Relaxed point defects in CeO2 (Fm-3m)

Each is one defect in a periodic cell, named by the atoms that it adds and removes. Nearby atoms may have rearranged, and its site needn't be the most stable one. Unless it was free, the lattice is the bulk crystal's, which may come from another functional.

One interstitial H atom (Ce20HO40, charge +1), loosely relaxed in r2SCAN:
61
Lattice="-2.7188 5.4376 8.1563 8.1563 5.4376 2.7188 -8.1563 5.4376 -2.7188" pbc="T T T"
O -4.097 6.789 -1.355
O -4.06 4.048 -1.336
O -6.731 6.867 -1.299
H -6.174 7.41 -0.734
Ce -2.693 2.681 -0.007
Ce 0.005 5.439 0.006
Ce -2.74 8.132 -0.007
Ce -5.372 5.311 0.056
O -6.8 6.807 1.332
O -4.104 9.483 1.339
O -1.367 9.511 1.336
O -4.056 4.033 1.371
O -1.371 4.087 1.382
O 1.362 4.069 1.357
O -4.085 6.753 1.369
O -1.363 6.798 1.366
O 1.358 6.803 1.353
O 1.363 9.545 1.357
Ce 2.708 5.429 2.704
Ce -2.728 5.461 2.738
Ce -5.457 8.158 2.713
Ce -0.003 8.153 2.713
Ce -2.727 10.854 2.707
Ce -0.121 2.791 2.78
O -1.392 4.106 4.105
O 1.316 4.085 4.086
O -4.083 6.807 4.081
O -1.359 6.815 4.093
O 1.365 6.79 4.07
O 4.098 6.765 4.069
O 6.836 6.792 4.077
O -9.537 9.523 4.086
O -6.809 9.532 4.092
O -4.081 9.514 4.075
O -1.351 9.535 4.055
O 1.384 9.498 4.07
O -4.084 12.22 4.08
O -1.386 12.264 4.078
Ce 2.741 8.126 5.43
Ce -2.715 8.168 5.43
Ce -5.439 10.867 5.445
Ce 0.002 10.907 5.403
Ce 0 5.456 5.452
Ce -2.75 13.589 5.454
O -4.067 6.772 6.793
O -1.356 6.81 6.831
O 1.371 6.819 6.786
O -4.061 9.499 6.806
O -1.335 9.538 6.769
O 1.372 9.54 6.753
O 4.069 9.513 6.802
O -4.092 12.22 6.802
O -1.368 12.243 6.793
O 1.349 12.248 6.779
Ce 0.062 8.229 8.032
Ce 2.718 10.883 8.143
Ce -0.005 13.589 8.148
Ce -2.749 16.272 8.127
O 1.359 9.512 9.475
O 4.071 9.509 9.521
O 1.363 12.225 9.503

One interstitial H atom (Ce39HO78, charge -1), relaxed in r2SCAN:
118
Lattice="-8.1563 5.4376 8.1563 -8.1563 -8.1563 5.4376 8.1563 5.4376 8.1563" pbc="T T T"
Ce -0.001 0 0.047
O -1.402 -1.4 1.319
Ce -2.673 0 2.718
H -0.001 0.001 2.716
O -4.077 -4.076 4.074
O -4.084 -1.356 4.076
O -1.4 -1.399 4.118
O -4.083 1.357 4.074
O -1.4 1.4 4.118
O 1.399 1.4 4.117
Ce -5.434 -5.432 5.431
Ce -2.724 -2.724 5.445
Ce -5.435 -0.002 5.431
Ce -0.001 0.001 5.391
Ce -2.724 2.726 5.443
Ce 2.722 2.726 5.443
O -6.758 -6.756 6.756
O -6.801 -4.073 6.801
O -4.081 -4.081 6.801
O -6.799 -1.357 6.799
O -4.082 -1.361 6.798
O -1.358 -1.358 6.802
O -6.798 1.359 6.793
O -4.078 1.356 6.795
O -1.357 1.355 6.801
O 1.355 1.356 6.802
O -6.802 4.083 6.792
O -4.081 4.083 6.799
O -1.36 4.079 6.802
O 1.358 4.078 6.801
O 4.079 4.083 6.8
Ce -8.157 -5.484 8.156
Ce -5.445 -2.721 8.159
Ce -8.157 0.007 8.158
Ce -2.714 -0.002 8.154
Ce -5.434 2.712 8.151
Ce -0.001 2.711 8.153
Ce -2.724 5.44 8.163
Ce 2.721 5.439 8.163
O -9.514 -4.074 9.514
O -6.801 -4.073 9.515
O -4.076 -4.076 9.517
O -9.516 -1.359 9.516
O -6.799 -1.359 9.516
O -4.079 -1.359 9.516
O -1.359 -1.359 9.515
O -9.514 1.355 9.516
O -6.801 1.355 9.517
O -4.076 1.358 9.514
O -1.36 1.359 9.518
O 1.358 1.359 9.517
O -6.758 4.037 9.475
O -4.075 4.081 9.52
O -1.359 4.078 9.517
O 1.357 4.078 9.518
O 4.072 4.081 9.519
Ce -8.158 -2.725 10.873
Ce -2.714 -2.716 10.878
Ce -10.87 0.003 10.873
Ce -5.444 0.003 10.873
Ce -0.001 -0.002 10.882
Ce -2.724 2.726 10.873
Ce 2.722 2.726 10.873
Ce -8.158 2.766 10.875
Ce -5.485 5.438 10.875
Ce -0.001 5.438 10.875
O -12.233 -1.358 12.233
O -9.516 -1.361 12.233
O -6.799 -1.361 12.234
O -4.082 -1.358 12.232
O -1.358 -1.36 12.23
O -9.514 1.355 12.231
O -6.801 1.355 12.23
O -4.081 1.362 12.231
O -1.36 1.363 12.234
O 1.358 1.364 12.235
O -4.074 4.082 12.232
O -1.359 4.08 12.236
O 1.358 4.08 12.235
O -4.075 6.795 12.231
O -1.359 6.798 12.232
O 1.357 6.798 12.233
O -6.758 4.039 12.275
Ce -8.157 0.004 13.585
Ce -2.724 0.005 13.587
Ce -5.434 2.714 13.601
Ce -0.001 2.715 13.602
Ce -2.723 5.436 13.587
Ce -0.001 8.165 13.598
O -1.401 -1.319 14.912
O -1.36 6.797 14.95
O -1.357 9.52 14.948
O -12.23 -1.363 14.955
O -9.516 -1.361 14.953
O -6.799 -1.361 14.952
O -4.084 -1.363 14.956
O -9.516 1.355 14.953
O -6.799 1.355 14.954
O -4.077 1.357 14.957
O -1.357 1.365 14.958
O -6.801 4.08 14.957
O -4.077 4.078 14.955
O -1.36 4.08 14.954
O -4.081 6.793 14.95
Ce -10.88 -0.007 16.315
Ce -5.435 -0.007 16.315
Ce -8.157 2.721 16.306
Ce -2.714 2.716 16.315
Ce -5.444 5.435 16.31
Ce -2.724 8.15 16.308
O -9.517 1.361 17.671
O -6.798 1.36 17.67
O -4.082 1.362 17.674
O -6.8 4.079 17.672
O -4.079 4.078 17.671
O -4.082 6.795 17.671
Ce -5.445 2.722 19.035
O -6.8 4.077 20.385

One interstitial H atom (Ce20HO40, charge +1), loosely relaxed in HSE06:
61
Lattice="-2.7188 5.4376 8.1563 8.1563 5.4376 2.7188 -8.1563 5.4376 -2.7188" pbc="T T T"
O -4.085 6.787 -1.352
O -4.059 4.047 -1.333
O -6.724 6.875 -1.291
H -6.158 7.426 -0.718
Ce -2.692 2.678 -0.01
Ce 0.007 5.437 0.008
Ce -2.742 8.128 -0.008
Ce -5.368 5.299 0.06
O -6.803 6.805 1.344
O -4.107 9.478 1.339
O -1.373 9.51 1.335
O -4.062 4.03 1.369
O -1.372 4.084 1.387
O 1.362 4.084 1.358
O -4.083 6.746 1.37
O -1.361 6.797 1.367
O 1.357 6.808 1.352
O 1.36 9.548 1.355
Ce 2.706 5.427 2.702
Ce -2.73 5.464 2.737
Ce -5.459 8.154 2.712
Ce -0.004 8.156 2.711
Ce -2.728 10.855 2.707
Ce -0.128 2.797 2.782
O -1.391 4.106 4.098
O 1.312 4.085 4.09
O -4.084 6.804 4.081
O -1.359 6.817 4.094
O 1.366 6.79 4.068
O 4.101 6.763 4.07
O 6.837 6.792 4.071
O -9.539 9.521 4.083
O -6.808 9.535 4.094
O -4.08 9.514 4.075
O -1.352 9.538 4.053
O 1.388 9.497 4.067
O -4.087 12.222 4.079
O -1.385 12.269 4.076
Ce 2.741 8.123 5.43
Ce -2.717 8.165 5.431
Ce -5.437 10.87 5.447
Ce 0.003 10.911 5.402
Ce 0.001 5.456 5.452
Ce -2.75 13.585 5.452
O -4.072 6.77 6.792
O -1.353 6.808 6.831
O 1.367 6.826 6.782
O -4.058 9.497 6.805
O -1.332 9.535 6.766
O 1.368 9.538 6.757
O 4.067 9.513 6.802
O -4.088 12.22 6.803
O -1.368 12.243 6.794
O 1.348 12.251 6.781
Ce 0.064 8.235 8.027
Ce 2.718 10.884 8.144
Ce -0.006 13.592 8.147
Ce -2.758 16.261 8.116
O 1.361 9.512 9.47
O 4.074 9.505 9.519
O 1.361 12.224 9.503

One interstitial H atom (Ce20HO40, charge -1), relaxed in HSE06:
61
Lattice="-2.7188 5.4376 8.1563 8.1563 5.4376 2.7188 -8.1563 5.4376 -2.7188" pbc="T T T"
O -6.75 6.845 -1.416
Ce -2.734 2.737 -0.015
Ce -5.493 5.438 -0.009
Ce 0.012 5.438 0.006
Ce -2.734 8.139 -0.015
Ce 0.001 10.876 0.054
O -4.072 4.083 1.349
O -4.072 6.793 1.349
O -1.405 9.47 1.309
O 1.406 9.469 1.304
O -1.352 4.082 1.354
O 1.36 4.082 1.357
O -6.747 6.843 1.393
O -1.352 6.795 1.354
O 1.36 6.794 1.358
O -4.079 9.521 1.357
Ce 0.003 2.671 2.712
Ce -2.704 5.438 2.702
Ce 2.71 5.438 2.721
Ce -5.416 8.175 2.718
Ce 0.003 8.204 2.712
Ce -2.658 10.876 2.715
H 0.007 10.878 2.698
O 6.751 6.845 4.028
O -1.354 4.082 4.066
O 1.358 4.081 4.069
O -4.071 6.795 4.073
O -1.354 6.796 4.066
O 1.357 6.795 4.069
O 4.077 6.793 4.076
O -9.516 9.52 4.068
O -6.792 9.519 4.067
O -4.073 9.521 4.077
O -1.397 9.472 4.117
O 1.409 9.471 4.112
O -4.073 12.231 4.077
O -1.397 12.281 4.118
Ce -0.006 5.438 5.419
Ce -2.722 8.139 5.449
Ce 2.74 8.14 5.437
Ce -5.434 10.876 5.431
Ce 0.006 10.876 5.376
Ce -2.723 13.613 5.449
O -4.081 6.793 6.792
O -1.36 6.793 6.786
O 1.365 6.795 6.785
O -6.794 9.521 6.784
O -4.076 9.519 6.794
O -1.351 9.521 6.794
O 1.368 9.521 6.788
O 4.085 9.519 6.792
O -6.794 12.231 6.784
O -4.076 12.233 6.794
O -1.351 12.23 6.793
O 1.368 12.231 6.788
Ce 0.01 8.174 8.131
Ce 2.723 10.876 8.15
Ce 0.011 13.578 8.131
O 1.359 9.519 9.507
O 4.076 9.52 9.509
O 1.358 12.233 9.507

One interstitial H atom (Ce20HO40, atomic moments summing to 1 μB), loosely relaxed in HSE06:
61
Lattice="-2.7188 5.4376 8.1563 8.1563 5.4376 2.7188 -8.1563 5.4376 -2.7188" pbc="T T T"
O -4.038 4.05 -1.342
O -6.71 6.884 -1.275
H -6.152 7.439 -0.7
Ce -2.698 2.679 -0.019
Ce 0.007 5.438 0.007
Ce -2.738 8.134 -0.015
Ce -5.371 5.286 0.059
O -4.135 9.477 1.333
O -4.066 4.024 1.357
O -1.378 4.095 1.372
O 1.345 4.08 1.362
O -4.088 6.747 1.353
O -6.806 6.8 1.356
O -1.366 6.788 1.354
O 1.342 6.792 1.355
O -1.422 9.47 1.388
O 1.415 9.494 1.406
Ce 2.693 5.425 2.696
Ce -2.734 5.467 2.723
Ce -5.46 8.151 2.709
Ce -0.012 8.151 2.712
Ce -2.731 10.852 2.705
Ce -0.149 2.796 2.783
O -9.479 9.476 4.039
O -1.404 4.114 4.076
O 1.3 4.08 4.092
O -4.081 6.802 4.056
O -1.368 6.816 4.07
O 1.352 6.787 4.071
O 4.075 6.754 4.067
O 6.778 6.841 4.122
O -6.779 9.538 4.094
O -4.066 9.512 4.068
O -1.344 9.544 4.077
O 1.383 9.498 4.09
O -4.079 12.223 4.076
O -1.382 12.267 4.101
Ce 2.744 8.123 5.427
Ce -2.716 8.169 5.427
Ce -5.426 10.87 5.45
Ce 0.002 10.913 5.411
Ce 0.001 5.448 5.451
Ce -2.745 13.593 5.46
O -4.115 6.82 6.747
O 1.39 6.821 6.781
O -1.303 6.855 6.778
O -4.044 9.51 6.801
O -1.328 9.545 6.777
O 1.373 9.535 6.765
O 4.068 9.517 6.78
O -6.79 12.219 6.792
O -4.079 12.214 6.798
O -1.364 12.231 6.807
O 1.354 12.251 6.787
Ce 0.066 8.233 8.021
Ce 2.727 10.883 8.148
Ce -0.004 13.585 8.146
Ce -2.735 16.285 8.139
O 1.339 9.514 9.476
O 4.034 9.47 9.478
O 1.34 12.217 9.507

One interstitial Na atom (Ce39NaO78, charge +1), relaxed in r2SCAN:
118
Lattice="-8.1563 5.4376 8.1563 -8.1563 -8.1563 5.4376 8.1563 5.4376 8.1563" pbc="T T T"
O -1.361 -1.357 1.363
Ce -2.72 0.006 2.722
O -4.074 -4.078 4.078
O -4.079 -1.373 4.081
O -1.362 -1.359 4.082
O -4.081 1.364 4.081
O -1.343 1.359 4.079
O 1.363 1.36 4.076
Ce -5.438 -5.423 5.441
Ce -2.709 -2.729 5.443
Ce -5.438 -0.11 5.438
Ce 0.013 -0.013 5.442
Na -5.437 2.719 5.436
Ce -2.608 2.719 5.437
Ce 2.719 2.719 5.437
O -6.796 -6.799 6.791
O -6.797 -4.084 6.798
O -4.079 -4.084 6.799
O -6.797 -1.377 6.799
O -4.078 -1.376 6.798
O -1.359 -1.362 6.8
O -6.794 1.361 6.791
O -4.082 1.363 6.793
O -1.342 1.36 6.796
O 1.363 1.358 6.797
O -6.795 4.073 6.794
O -4.081 4.074 6.793
O -1.344 4.078 6.797
O 1.363 4.077 6.798
O 4.073 4.078 6.798
Ce -8.144 -5.443 8.143
Ce 2.718 5.422 8.144
Ce -5.438 -2.731 8.172
Ce -8.155 0.003 8.15
Ce -2.721 0.004 8.151
Ce 0.013 2.724 8.169
Ce -2.721 5.432 8.153
Ce -5.437 2.72 8.265
O -9.498 -4.078 9.515
O -6.793 -4.077 9.517
O -4.081 -4.077 9.516
O -9.515 -1.357 9.514
O -6.795 -1.353 9.513
O -4.081 -1.354 9.514
O -1.36 -1.357 9.513
O -9.512 1.364 9.515
O -6.798 1.363 9.529
O -4.078 1.363 9.529
O -1.363 1.364 9.516
O 1.36 1.365 9.514
O -6.796 4.08 9.532
O -4.079 4.08 9.533
O -1.358 4.081 9.517
O 1.361 4.081 9.522
O 4.077 4.08 9.521
Ce -8.144 -2.706 10.87
Ce -2.732 -2.706 10.87
Ce -10.865 0.011 10.87
Ce -5.438 -0.004 10.889
Ce -0.01 0.01 10.87
Ce -8.167 2.724 10.885
Ce -2.709 2.724 10.885
Ce 2.719 2.705 10.872
Ce 0.001 5.443 10.878
Ce -5.438 5.453 10.887
O -9.518 -1.36 12.229
O -6.798 -1.362 12.229
O -4.078 -1.361 12.229
O -1.357 -1.36 12.23
O -12.235 -1.345 12.232
O -9.516 1.359 12.235
O -6.801 1.359 12.233
O -4.075 1.359 12.235
O -1.359 1.359 12.234
O 1.355 1.359 12.235
O -6.798 4.08 12.24
O -4.078 4.08 12.239
O -1.357 4.078 12.239
O 1.359 4.064 12.237
O -4.083 6.797 12.233
O -1.376 6.797 12.234
O 1.361 6.801 12.237
Ce -8.167 -0.006 13.583
Ce -2.709 -0.005 13.583
Ce -5.438 2.722 13.579
Ce -0.01 2.708 13.599
Ce -2.732 5.424 13.598
Ce -0.111 8.156 13.595
O -12.236 -1.362 14.947
O -6.797 -1.361 14.935
O -4.079 -1.361 14.937
O -1.358 -1.362 14.95
O -6.798 1.356 14.939
O -4.078 1.356 14.939
O -9.518 -1.362 14.951
O -9.513 1.355 14.953
O -1.363 1.355 14.954
O -6.795 4.072 14.955
O -4.081 4.072 14.955
O -1.36 4.076 14.955
O -4.082 6.796 14.952
O -1.377 6.797 14.954
O -1.376 9.516 14.953
Ce -5.439 -0.001 16.203
Ce -10.888 -0.005 16.299
Ce -8.155 2.715 16.318
Ce -2.72 2.715 16.318
Ce -5.438 5.45 16.297
Ce -2.732 8.161 16.325
Ce 0.001 10.869 16.309
O -9.533 1.359 17.672
O -6.793 1.356 17.675
O -4.081 1.357 17.676
O -6.798 4.095 17.671
O -4.078 4.095 17.67
O -4.079 6.803 17.67
Ce -5.437 2.829 19.031
O -6.797 4.091 20.387

One interstitial Na atom (Ce20NaO40, charge +1), loosely relaxed in HSE06:
61
Lattice="-2.7188 5.4376 8.1563 8.1563 5.4376 2.7188 -8.1563 5.4376 -2.7188" pbc="T T T"
O -6.799 6.794 -1.38
O -4.088 6.793 -1.354
O -4.089 4.075 -1.34
Ce -2.719 2.72 -0.004
Ce -5.443 5.459 0.023
Ce -2.719 8.157 -0.004
O -1.35 4.074 1.335
O 1.357 4.078 1.339
O -1.35 6.793 1.348
O -1.348 9.517 1.348
O -4.072 4.08 1.367
O 4.065 4.08 1.365
O -6.792 6.8 1.362
O -4.054 6.799 1.367
O 1.358 6.795 1.373
O 4.07 6.799 1.379
O -4.056 9.513 1.367
O 1.361 9.516 1.374
Ce 0.006 2.716 2.592
Ce -2.693 5.414 2.72
Ce 2.715 5.417 2.74
Na -8.156 8.156 2.716
Ce -5.315 8.154 2.722
Ce -0.013 8.156 2.7
Ce -2.691 10.894 2.722
O -1.352 4.074 4.071
O 1.365 4.074 4.079
O -4.059 6.795 4.075
O -1.353 6.806 4.072
O 1.363 6.807 4.081
O 4.087 6.793 4.088
O 6.805 6.798 4.05
O -9.521 9.51 4.072
O -6.803 9.512 4.079
O -4.062 9.515 4.075
O -1.352 9.504 4.073
O 1.362 9.504 4.082
O -4.095 12.232 4.077
O -1.355 12.238 4.07
Ce 0 5.557 5.436
Ce -2.732 8.157 5.449
Ce 2.735 8.155 5.424
Ce 0 10.757 5.435
Ce -5.463 10.854 5.431
Ce -2.842 13.594 5.428
O -4.087 6.794 6.782
O -1.362 6.806 6.789
O 1.355 6.807 6.797
O -4.086 9.518 6.782
O -1.36 9.505 6.789
O 1.353 9.504 6.796
O 4.061 9.517 6.795
O -4.099 12.237 6.785
O -1.363 12.238 6.789
O 1.356 12.238 6.799
Ce -2.715 10.893 8.126
Ce 2.691 10.894 8.148
Ce 0.013 8.154 8.169
Ce -0.006 13.592 8.276
O 4.055 9.513 9.502
Ce 5.442 10.853 10.845

One interstitial Na atom (Ce20NaO40, atomic moments summing to 1 μB), relaxed in HSE06:
61
Lattice="-2.7188 5.4376 8.1563 8.1563 5.4376 2.7188 -8.1563 5.4376 -2.7188" pbc="T T T"
O -6.745 6.753 -1.427
O -4.065 6.796 -1.351
O -4.084 4.077 -1.328
Ce -2.715 2.719 -0.003
Ce -5.443 5.459 0.028
Ce -2.709 8.157 -0.003
O -1.396 4.123 1.286
O 1.412 4.13 1.291
O -1.338 6.805 1.344
O -1.337 9.507 1.344
O -4.09 4.077 1.375
O 4.092 4.078 1.369
O -6.757 6.763 1.404
O -4.041 6.803 1.361
O 1.364 6.808 1.389
O 4.073 6.799 1.391
O -4.039 9.509 1.361
O 1.365 9.508 1.388
Ce 0.004 2.719 2.589
Ce -2.693 5.416 2.717
Ce 2.713 5.416 2.747
Na -8.155 8.156 2.708
Ce -5.319 8.156 2.717
Ce -0.011 8.156 2.701
Ce -2.693 10.897 2.718
O 6.757 6.753 4.011
O -1.4 4.108 4.115
O 1.404 4.112 4.121
O -4.065 6.797 4.062
O -1.356 6.811 4.062
O 1.35 6.814 4.088
O 4.065 6.798 4.094
O -9.514 9.51 4.097
O -6.802 9.51 4.106
O -4.065 9.515 4.061
O -1.355 9.498 4.06
O 1.351 9.498 4.088
O -4.116 12.236 4.075
O -1.402 12.197 4.119
Ce -0.007 5.554 5.434
Ce -2.732 8.157 5.438
Ce 2.725 8.156 5.424
Ce -0.008 10.759 5.435
Ce -10.862 10.854 5.408
Ce -5.465 10.854 5.429
Ce -2.841 13.593 5.422
O -4.084 6.797 6.759
O -1.367 6.811 6.764
O 1.34 6.805 6.8
O -4.085 9.516 6.757
O -1.367 9.502 6.763
O 1.341 9.508 6.799
O 4.041 9.514 6.795
O -4.088 12.237 6.782
O -1.358 12.241 6.817
O 1.356 12.24 6.825
Ce -2.706 10.897 8.126
Ce 2.689 10.897 8.149
Ce 0.013 8.158 8.173
Ce -0.008 13.593 8.279
O 4.069 9.514 9.5

One interstitial C atom (CCe20O40, charge +4), loosely relaxed in r2SCAN:
61
Lattice="-2.7188 5.4376 8.1563 8.1563 5.4376 2.7188 -8.1563 5.4376 -2.7188" pbc="T T T"
O -6.819 6.752 -1.414
O -4.1 4.035 -1.305
O -4.12 6.818 -1.298
Ce -2.691 2.731 -0.011
Ce -5.44 5.442 -0.021
Ce -2.752 8.132 0.036
Ce 0.031 5.399 0.055
O 1.313 9.478 1.119
O -6.756 6.765 1.295
O -1.317 4.021 1.364
O -4.034 4.152 1.368
O -4.05 6.825 1.401
O -1.336 6.785 1.38
O 1.426 6.793 1.389
O -4.306 9.534 1.391
O -1.449 9.488 1.372
O 1.43 4.049 1.558
O -7.498 9.169 1.83
Ce 0.004 2.504 2.52
Ce 8.078 5.418 2.708
Ce -2.724 5.502 2.656
Ce 2.843 5.535 2.672
Ce 0.003 8.166 2.67
Ce -2.758 10.813 2.742
Ce -5.399 8.105 2.805
O -9.123 9.206 3.428
O -1.462 3.9 4.008
O 6.798 6.704 4.029
O 1.379 9.483 3.986
O -4.041 6.756 4.07
O -1.276 6.774 4.115
O 1.472 6.78 4.104
O 4.14 6.85 4.06
O -4.041 9.437 4.102
O -1.336 9.484 4.1
O -4.116 12.137 4.063
O -1.379 12.182 4.069
O -6.722 9.675 4.187
C -0.576 3.732 4.915
Ce 2.821 8.274 5.403
Ce 0.001 10.866 5.424
Ce -2.707 8.163 5.459
Ce -5.454 10.805 5.516
Ce -2.946 13.341 5.45
Ce 0.206 5.98 5.624
O -4.049 6.753 6.783
O -4.049 9.475 6.817
O 4.103 9.472 6.796
O 1.387 9.624 6.762
O -1.431 12.187 6.84
O 1.367 12.305 6.787
O -1.323 6.762 6.859
O 1.46 7.028 6.911
O -1.327 9.484 6.878
O -4.151 12.154 6.854
Ce 2.773 10.854 8.125
Ce 0.073 13.544 8.187
Ce 0.043 8.26 8.264
O 4.207 9.428 9.524
O 1.455 9.552 9.53
O 1.406 12.229 9.485

One interstitial C atom (CCe20O40, charge +3, atomic moments summing to 0.9 μB), loosely relaxed in r2SCAN:
61
Lattice="-2.7188 5.4376 8.1563 8.1563 5.4376 2.7188 -8.1563 5.4376 -2.7188" pbc="T T T"
O -6.81 6.743 -1.403
O -4.094 4.039 -1.302
O -4.118 6.814 -1.295
Ce -2.689 2.737 -0.004
Ce -5.433 5.438 -0.012
Ce 0.032 5.403 0.047
Ce -2.744 8.137 0.033
O 1.319 9.482 1.126
O -6.754 6.757 1.304
O -1.311 4.027 1.357
O -4.043 4.14 1.368
O -4.05 6.832 1.395
O -1.328 6.787 1.369
O 1.422 6.794 1.378
O -4.307 9.534 1.384
O -1.445 9.486 1.376
O 1.429 4.051 1.55
O -7.489 9.166 1.833
Ce 0.003 2.511 2.531
Ce 8.081 5.427 2.706
Ce -2.723 5.496 2.667
Ce 2.829 5.534 2.673
Ce 0.002 8.164 2.673
Ce -2.755 10.814 2.74
Ce -5.399 8.105 2.805
O -9.125 9.209 3.44
O -1.46 3.905 4.012
O 6.797 6.708 4.027
O 1.375 9.491 3.989
O -4.05 6.761 4.078
O -1.283 6.786 4.103
O 1.478 6.797 4.083
O 4.142 6.845 4.054
O -4.032 9.437 4.104
O -1.332 9.483 4.103
O -4.115 12.133 4.057
O -1.382 12.168 4.064
O -6.712 9.661 4.194
C -0.571 3.736 4.924
Ce 2.811 8.261 5.403
Ce -0.003 10.866 5.426
Ce -2.94 13.345 5.446
Ce -2.701 8.155 5.457
Ce -5.454 10.811 5.504
Ce 0.202 5.95 5.617
O -4.058 6.762 6.783
O -4.048 9.478 6.811
O 4.09 9.464 6.801
O 1.383 9.625 6.765
O -1.425 12.186 6.835
O 1.366 12.296 6.789
O -1.342 6.78 6.869
O 1.461 7.029 6.921
O -1.329 9.49 6.877
O -4.154 12.15 6.851
Ce 2.778 10.855 8.128
Ce 0.072 13.547 8.18
Ce 0.036 8.25 8.257
O 4.208 9.435 9.525
O 1.452 9.549 9.524
O 1.404 12.23 9.491

One interstitial C atom (CCe20O40, charge +4), loosely relaxed in HSE06:
61
Lattice="-2.7188 5.4376 8.1563 8.1563 5.4376 2.7188 -8.1563 5.4376 -2.7188" pbc="T T T"
O -6.822 6.759 -1.403
O -4.103 4.031 -1.291
O -4.127 6.816 -1.291
Ce -2.684 2.737 -0.006
Ce -5.434 5.448 -0.008
Ce 0.038 5.402 0.043
Ce -2.747 8.131 0.03
O 1.298 9.483 1.088
O -6.744 6.752 1.297
O -1.307 4.023 1.35
O -4.028 4.164 1.382
O -4.029 6.839 1.404
O -1.333 6.775 1.38
O 1.424 6.8 1.395
O -4.329 9.547 1.388
O -1.472 9.477 1.387
O 1.441 4.049 1.551
O -7.514 9.167 1.827
Ce 0.008 2.496 2.512
Ce 8.05 5.426 2.716
Ce -2.729 5.509 2.652
Ce 2.853 5.55 2.664
Ce -0.005 8.163 2.673
Ce -5.387 8.104 2.814
Ce -2.753 10.811 2.755
O -9.126 9.202 3.411
O -1.468 3.877 4.003
O 6.807 6.706 4.034
O 1.386 9.476 3.965
O -4.046 6.749 4.063
O -1.276 6.783 4.108
O 1.476 6.771 4.116
O 4.152 6.862 4.057
O -4.024 9.426 4.096
O -1.328 9.479 4.114
O -4.109 12.132 4.076
O -1.377 12.159 4.07
O -6.71 9.687 4.207
C -0.585 3.729 4.906
Ce 2.827 8.281 5.395
Ce -0.005 10.861 5.423
Ce -2.708 8.164 5.457
Ce -5.46 10.796 5.513
Ce -2.955 13.326 5.457
Ce 0.21 5.983 5.627
O -4.052 6.757 6.779
O -4.056 9.474 6.808
O 4.082 9.456 6.799
O 1.389 9.655 6.753
O -4.158 12.158 6.848
O -1.433 12.174 6.841
O 1.37 12.327 6.787
O -1.321 6.75 6.855
O 1.445 7.049 6.902
O -1.33 9.472 6.893
Ce 2.781 10.857 8.12
Ce 0.072 13.538 8.199
Ce 0.044 8.267 8.269
O 4.221 9.431 9.529
O 1.466 9.547 9.519
O 1.4 12.23 9.485

One interstitial C atom (CCe20O40, charge +3, atomic moments summing to 0.9 μB), loosely relaxed in HSE06:
61
Lattice="-2.7188 5.4376 8.1563 8.1563 5.4376 2.7188 -8.1563 5.4376 -2.7188" pbc="T T T"
O -6.815 6.752 -1.385
O -4.102 4.036 -1.278
O -4.124 6.809 -1.267
Ce -2.693 2.739 0
Ce -5.436 5.443 0.001
Ce 0.041 5.404 0.037
Ce -2.748 8.135 0.029
O 1.304 9.481 1.08
O -6.736 6.754 1.308
O -1.311 4.021 1.353
O -4.04 4.157 1.391
O -4.027 6.841 1.415
O -1.328 6.775 1.351
O 1.421 6.791 1.362
O -4.34 9.546 1.393
O -1.477 9.479 1.388
O 1.436 4.046 1.549
O -7.493 9.14 1.834
Ce 0.013 2.507 2.521
Ce 8.068 5.445 2.701
Ce -2.721 5.517 2.655
Ce 2.839 5.553 2.672
Ce 0.001 8.155 2.678
Ce -5.389 8.101 2.828
Ce -2.746 10.811 2.753
O -9.121 9.183 3.432
O -1.458 3.897 4.01
O 6.821 6.715 4.026
O -1.335 6.815 4.04
O 1.508 6.826 4.042
O 1.379 9.499 3.971
O -4.065 6.738 4.074
O 4.169 6.851 4.064
O -4.009 9.424 4.096
O -1.319 9.49 4.116
O -4.095 12.122 4.073
O -1.371 12.168 4.052
O -6.675 9.624 4.231
C -0.57 3.751 4.921
Ce 2.8 8.26 5.401
Ce -0.004 10.866 5.419
Ce -2.946 13.338 5.444
Ce -2.695 8.153 5.463
Ce -5.459 10.808 5.518
Ce 0.205 5.919 5.616
O 1.383 9.647 6.746
O -4.088 6.757 6.782
O 4.078 9.446 6.802
O -4.054 9.478 6.813
O -4.157 12.167 6.834
O -1.44 12.175 6.823
O 1.361 12.307 6.794
O -1.399 6.806 6.885
O -1.324 9.496 6.885
O 1.475 7.049 6.954
Ce 2.771 10.848 8.125
Ce 0.042 8.245 8.246
Ce 0.078 13.54 8.194
O 4.229 9.437 9.525
O 1.467 9.538 9.512
O 1.386 12.23 9.494

One interstitial C atom (CCe20O40, charge +2), loosely relaxed in HSE06:
61
Lattice="-2.7188 5.4376 8.1563 8.1563 5.4376 2.7188 -8.1563 5.4376 -2.7188" pbc="T T T"
O -6.785 6.718 -1.45
O -4.088 4.078 -1.339
O -4.076 6.83 -1.316
Ce -2.722 2.717 -0.045
Ce -5.435 5.396 0.002
Ce 0.024 5.427 0.025
Ce -2.741 8.126 0.006
O -6.761 6.697 1.268
O -1.343 3.978 1.379
O -4.057 4.103 1.357
O -1.344 6.734 1.385
O -4.042 6.796 1.399
O 1.382 6.776 1.375
O -1.453 9.44 1.368
O -4.301 9.521 1.366
O 1.317 9.461 1.369
O 1.398 4.022 1.474
O -7.269 9.227 1.664
C -8.432 8.784 2.071
Ce 0.003 2.45 2.395
Ce -2.726 5.467 2.671
Ce 2.789 5.539 2.658
Ce 0.003 8.138 2.728
Ce -2.765 10.824 2.729
Ce -5.389 8.092 2.795
O -1.406 12.117 3.928
O 6.789 6.689 3.953
O 1.403 6.712 4.14
O -4.058 6.778 4.055
O -1.343 6.767 4.13
O 4.109 6.826 4.06
O 1.377 9.445 4.087
O -4.051 9.472 4.09
O -1.333 9.474 4.103
O -9.527 9.642 4.128
O -4.087 12.206 4.109
O -1.229 3.996 4.158
O -6.753 9.644 4.16
Ce -2.708 8.187 5.45
Ce 2.797 8.203 5.444
Ce 0.019 10.899 5.398
Ce -5.426 10.87 5.478
Ce -2.721 13.483 5.489
Ce 0.029 5.783 5.658
O -4.07 6.762 6.733
O -1.341 6.936 6.833
O -4.062 9.499 6.812
O 4.2 9.501 6.776
O -1.312 9.587 6.85
O 1.428 9.597 6.788
O -4.074 12.193 6.836
O -1.391 12.239 6.824
O 1.384 12.288 6.781
O 1.387 6.946 6.871
Ce 2.767 10.872 8.138
Ce 0.002 13.647 8.112
Ce -2.756 16.212 8.095
Ce 0.06 8.275 8.205
O 4.084 9.438 9.498
O 1.396 9.571 9.521
O 1.363 12.262 9.492
